Relaxed surfaces of Mg5Al9InTe20 (I-4)

Miller indices refer to the conventional cell with roughly a = 13.8 Å, c = 11.9 Å. A slab's termination, or an adsorbate's site, needn't be the most stable one. Unless it was free, the lattice is the bulk crystal's, which may come from another functional.

A (100) slab (36 Al, 4 In, 20 Mg and 80 Te atoms), relaxed in r2SCAN+rVV10:
140
Lattice="13.7602 0 0 0 23.9389 0 0 0 28.1002" pbc="T T F"
In 4.868 21.519 7.34
Te 9.592 16.174 7.378
Te 2.49 19.367 7.548
Te 7.943 3.44 7.603
Te 1.981 7.263 7.559
Te 0.67 13.87 7.554
Te 1.164 1.52 7.761
Te 8.964 10.292 7.845
Te 8.925 22.348 7.871
Mg 11.939 14.943 8.144
Te 13.037 21.894 8.476
Te 6.415 1.507 8.854
Al 3.85 6.482 8.948
Te 6.489 13.424 8.921
Te 13.044 10.534 8.986
Al 10.934 9.307 9.126
Al 4.074 18.224 9.109
Te 6.205 7.402 9.222
Al 10.741 21.141 9.16
Mg 12.917 0.59 9.341
Te 12.702 4.656 9.313
Al 8.603 14.942 9.29
Te 6.356 19.4 9.265
Te 13.278 17.079 9.406
Al 1.186 3.219 9.602
Mg 9.751 4.021 9.593
Mg 1.282 8.831 9.699
Al 1.198 15.086 9.688
Mg 1.38 20.641 9.781
Al 8.242 11.68 9.853
Al 8.263 23.841 9.862
Te 3.477 10.585 10.426
Te 3.509 22.499 10.415
Te 10.394 13.332 10.532
Te 10.375 1.36 10.632
Te 3.261 4.51 10.567
Te 10.131 7.292 10.628
Te 3.439 16.242 10.589
Te 10.102 19.276 10.796
Mg 5.544 2.98 11.077
Al 5.449 8.936 11.161
Al 5.533 20.93 11.245
Mg 5.587 14.566 11.27
Al 12.34 6.086 11.426
Al 12.347 18.086 11.553
Te 0.7 1.458 11.729
Te 0.592 13.343 11.724
Te 7.766 16.271 11.829
Te 7.842 4.364 11.929
Te 7.372 10.562 12.046
Te 7.385 22.635 12.037
Te 0.73 7.361 12.116
Te 0.727 19.446 12.226
Al 2.778 23.911 12.514
Al 2.663 11.845 12.562
Al 9.749 14.767 12.67
Al 9.735 2.805 12.815
Mg 9.548 9.002 12.84
Mg 9.542 21.061 12.889
Te 4.658 7.377 13.115
Te 4.693 19.347 13.119
Te 4.859 1.327 13.31
Te 11.828 10.609 13.329
Te 11.772 22.722 13.38
Te 4.758 13.163 13.513
Te 11.554 4.583 13.562
Te 11.548 16.517 13.555
In 0 2.922 14.05
Mg 6.88 6.079 14.05
Al 0 8.973 14.05
In 0 14.794 14.05
Mg 6.88 17.948 14.05
Al 0 21.142 14.05
Te 2.207 4.583 14.539
Te 2.212 16.517 14.545
Te 9.003 13.163 14.588
Te 1.988 22.722 14.72
Te 8.901 1.327 14.79
Te 1.933 10.609 14.771
Te 9.103 7.377 14.986
Te 9.067 19.347 14.981
Mg 4.219 21.061 15.211
Al 4.025 2.805 15.285
Mg 4.212 9.002 15.261
Al 4.011 14.767 15.431
Al 11.097 11.845 15.539
Al 10.983 23.911 15.586
Te 13.034 19.446 15.874
Te 13.03 7.361 15.985
Te 6.388 10.562 16.055
Te 6.375 22.635 16.063
Te 5.918 4.364 16.171
Te 5.994 16.271 16.271
Te 13.06 1.458 16.371
Te 13.169 13.343 16.377
Al 1.413 18.086 16.547
Al 1.42 6.086 16.675
Mg 8.173 14.566 16.83
Al 8.311 8.936 16.939
Al 8.227 20.93 16.855
Mg 8.216 2.98 17.023
Te 3.658 19.276 17.304
Te 3.385 1.36 17.468
Te 10.5 4.51 17.533
Te 3.629 7.292 17.473
Te 10.321 16.242 17.511
Te 3.366 13.332 17.569
Te 10.283 10.585 17.674
Te 10.251 22.499 17.685
Al 5.518 11.68 18.247
Al 5.497 23.841 18.239
Mg 12.381 20.641 18.319
Mg 12.479 8.831 18.402
Al 12.562 15.086 18.412
Al 12.574 3.219 18.498
Mg 4.009 4.021 18.507
Te 0.483 17.079 18.694
Mg 0.843 0.59 18.76
Te 1.058 4.656 18.787
Al 5.157 14.942 18.811
Te 7.404 19.4 18.835
Te 7.555 7.402 18.878
Al 3.019 21.141 18.94
Al 2.826 9.307 18.975
Al 9.687 18.224 18.991
Te 0.716 10.534 19.114
Te 7.345 1.507 19.246
Al 9.91 6.482 19.153
Te 7.272 13.424 19.179
Te 0.723 21.894 19.624
Mg 1.821 14.943 19.956
Te 4.835 22.348 20.229
Te 12.596 1.52 20.339
Te 4.796 10.292 20.256
Te 5.817 3.44 20.497
Te 11.779 7.263 20.541
Te 13.091 13.87 20.546
Te 11.27 19.367 20.552
Te 4.168 16.174 20.722
In 8.892 21.519 20.761
